Relaxed surfaces of OTe19Ba20 (P-1)

Miller indices refer to the conventional cell with roughly a = 14.0 Å, b = 14.0 Å, c = 19.2 Å, alpha = 68.6°, beta = 79.5°, gamma = 90.0°. A slab's termination, or an adsorbate's site, needn't be the most stable one. Unless it was free, the lattice is the bulk crystal's, which may come from another functional.

A (001) slab with H2O added as an adsorbate (Ba40H2O3Te38), relaxed in RPBE with the first 63 atoms held:
83
Lattice="14.3166 0 0 -0.1127 14.323 0 0 0 30.2369" pbc="T T F"
Te 3.395 9.001 6.596
Te 10.738 8.999 6.639
Te 3.454 1.658 6.682
Te 10.58 1.87 6.695
Te 14.21 5.235 6.711
Te 7.023 5.393 6.67
Te 7.127 12.536 6.709
Ba 7.089 1.789 6.833
Ba 3.454 5.271 6.8
Ba 10.625 5.359 6.81
Ba 14.204 8.57 6.797
Ba 7.119 8.974 6.772
Ba 3.794 12.516 6.824
Ba 14.08 1.348 7.002
Ba 11.029 12.7 6.979
O 13.324 13.366 7.597
Ba 14.011 12.678 9.909
Ba 3.419 8.979 10.221
Te 7.006 8.964 10.226
Ba 10.598 8.985 10.243
Te 14.169 8.992 10.191
Te 3.373 12.546 10.22
Ba 3.467 1.792 10.29
Te 7.042 1.815 10.315
Ba 10.621 1.823 10.309
Te 3.452 5.387 10.266
Ba 7.028 5.387 10.261
Te 10.604 5.404 10.287
Ba 14.187 5.368 10.291
Ba 6.995 12.554 10.305
Te 14.217 1.869 10.422
Te 10.498 12.55 10.38
Te 3.41 8.983 13.827
Ba 6.997 9.005 13.817
Te 10.586 8.968 13.835
Ba 14.156 9.026 13.817
Te 3.472 1.821 13.909
Ba 7.043 1.778 13.92
Te 10.614 1.836 13.902
Ba 14.202 1.799 13.92
Ba 3.441 5.402 13.868
Te 7.015 5.385 13.855
Ba 10.6 5.402 13.868
Te 14.184 5.419 13.882
Ba 3.385 12.563 13.868
Te 6.95 12.555 13.878
Ba 10.543 12.563 13.868
Te 14.136 12.572 13.858
Te 6.983 8.935 17.315
Ba 7.012 5.436 17.446
Te 10.595 5.4 17.45
Ba 3.416 9.012 17.447
Ba 10.578 8.98 17.428
Te 14.157 8.988 17.422
Te 10.588 12.576 17.357
Ba 14.091 12.572 17.432
Ba 3.463 1.825 17.516
Te 7.03 1.811 17.546
Ba 10.601 1.819 17.494
Te 14.193 1.839 17.511
Te 3.431 5.417 17.471
Ba 14.171 5.416 17.476
Te 3.397 12.58 17.517
Ba 7.073 12.449 17.812
O 7.759 11.75 20.116
Ba 7.111 9.454 20.729
Ba 10.031 12.425 20.76
Ba 10.569 5.473 20.921
Ba 3.428 5.55 20.934
Ba 14.111 9.027 20.903
Ba 2.98 12.616 20.914
Ba 14.124 1.844 20.962
Ba 6.942 2.215 20.998
Te 6.989 5.576 21.042
Te 10.617 8.95 21.048
Te 13.965 12.598 21.034
Te 3.448 1.823 21.137
Te 10.536 1.838 21.096
Te 14.175 5.43 21.07
Te 3.427 9.154 21.058
H 8.954 1.134 23.031
O 8.042 0.908 23.357
H 8.028 1.179 24.289

A (001) slab with H2O added as an adsorbate (Ba40H2O3Te38), relaxed in RPBE with the first 63 atoms held:
83
Lattice="14.3166 0 0 -0.1127 14.323 0 0 0 30.2369" pbc="T T F"
Te 3.395 9.001 6.596
Te 10.738 8.999 6.639
Te 3.454 1.658 6.682
Te 10.58 1.87 6.695
Te 14.21 5.235 6.711
Te 7.023 5.393 6.67
Te 7.127 12.536 6.709
Ba 7.089 1.789 6.833
Ba 3.454 5.271 6.8
Ba 10.625 5.359 6.81
Ba 14.204 8.57 6.797
Ba 7.119 8.974 6.772
Ba 3.794 12.516 6.824
Ba 14.08 1.348 7.002
Ba 11.029 12.7 6.979
O 13.324 13.366 7.597
Ba 14.011 12.678 9.909
Ba 3.419 8.979 10.221
Te 7.006 8.964 10.226
Ba 10.598 8.985 10.243
Te 14.169 8.992 10.191
Te 3.373 12.546 10.22
Ba 3.467 1.792 10.29
Te 7.042 1.815 10.315
Ba 10.621 1.823 10.309
Te 3.452 5.387 10.266
Ba 7.028 5.387 10.261
Te 10.604 5.404 10.287
Ba 14.187 5.368 10.291
Ba 6.995 12.554 10.305
Te 14.217 1.869 10.422
Te 10.498 12.55 10.38
Te 3.41 8.983 13.827
Ba 6.997 9.005 13.817
Te 10.586 8.968 13.835
Ba 14.156 9.026 13.817
Te 3.472 1.821 13.909
Ba 7.043 1.778 13.92
Te 10.614 1.836 13.902
Ba 14.202 1.799 13.92
Ba 3.441 5.402 13.868
Te 7.015 5.385 13.855
Ba 10.6 5.402 13.868
Te 14.184 5.419 13.882
Ba 3.385 12.563 13.868
Te 6.95 12.555 13.878
Ba 10.543 12.563 13.868
Te 14.136 12.572 13.858
Te 6.983 8.935 17.315
Ba 7.012 5.436 17.446
Te 10.595 5.4 17.45
Ba 3.416 9.012 17.447
Ba 10.578 8.98 17.428
Te 14.157 8.988 17.422
Te 10.588 12.576 17.357
Ba 14.091 12.572 17.432
Ba 3.463 1.825 17.516
Te 7.03 1.811 17.546
Ba 10.601 1.819 17.494
Te 14.193 1.839 17.511
Te 3.431 5.417 17.471
Ba 14.171 5.416 17.476
Te 3.397 12.58 17.517
Ba 7.076 12.448 17.827
O 7.763 11.756 20.134
Ba 7.118 9.454 20.735
Ba 10.05 12.42 20.759
Ba 7.002 2.252 20.943
Ba 10.573 5.453 20.931
Ba 3.456 5.565 20.917
Ba 14.107 9.017 20.909
Ba 2.97 12.61 20.917
Ba 13.987 1.761 21.04
Te 6.999 5.592 21.026
Te 10.615 8.933 21.042
Te 13.952 12.553 21.022
Te 10.428 1.8 21.098
Te 14.19 5.439 21.091
Te 3.437 9.153 21.054
Te 3.534 1.806 21.165
H 1.724 2.552 23.258
H 0.654 3.666 23.301
O 0.785 2.714 23.502
